Relaxed crystal structures

Na4NiO4 (P-1), relaxed in r2SCAN+U:
{"group": "P-1", "cell": {"a": 5.644, "b": 5.678, "c": 8.557, "alpha": 71.71, "beta": 80.26, "gamma": 68.25}, "sites": [["Na", "2i", 0.2306, 0.4821, 0.0708], ["Na", "2i", 0.2439, 0.2394, 0.4806], ["Na", "2i", 0.2576, 0.5867, 0.6795], ["Na", "2i", 0.2608, 0.0497, 0.8979], ["Ni", "2i", 0.2157, 0.849, 0.2558], ["O", "2i", 0.0179, 0.1685, 0.1411], ["O", "2i", 0.0212, 0.637, 0.303], ["O", "2i", 0.3627, 0.8401, 0.4269], ["O", "2i", 0.475, 0.7053, 0.1155]]}

Na4NiO4 (P-1), relaxed in r2SCAN+U:
{"group": "P-1", "cell": {"a": 5.696, "b": 5.707, "c": 8.305, "alpha": 66.99, "beta": 78.35, "gamma": 69.91}, "sites": [["Na", "2i", 0.2248, 0.4769, 0.069], ["Na", "2i", 0.2266, 0.2097, 0.4835], ["Na", "2i", 0.2808, 0.5752, 0.6581], ["Na", "2i", 0.2899, 0.0359, 0.8659], ["Ni", "2i", 0.2233, 0.8432, 0.2484], ["O", "2i", -0.0075, 0.1595, 0.1872], ["O", "2i", 0.0302, 0.633, 0.2968], ["O", "2i", 0.4148, 0.8602, 0.3876], ["O", "2i", 0.4695, 0.6952, 0.1149]]}
